Relaxed point defects in PaCoAs (P3m1)

Each is one defect in a periodic cell, named by the atoms that it adds and removes. Nearby atoms may have rearranged, and its site needn't be the most stable one. Unless it was free, the lattice is the bulk crystal's, which may come from another functional.

One interstitial H atom (As3Co3HPa3, net moment 1.4 μB), relaxed in r2SCAN with the lattice free:
10
Lattice="4.0183 0 3.8508 -2.0092 3.48 3.8508 -2.0092 -3.48 3.8508" pbc="T T T"
Pa -0.057 -0.071 3.808
Pa 3.926 -0.006 3.808
Co -0.056 2.291 5.33
Co 1.953 -1.189 5.398
Co -2.065 -1.189 5.476
As -0.052 -2.361 5.768
As -2.056 1.14 5.768
As 1.941 1.135 5.768
H -2.065 -1.189 7.528
Pa -0.018 -0.008 7.659
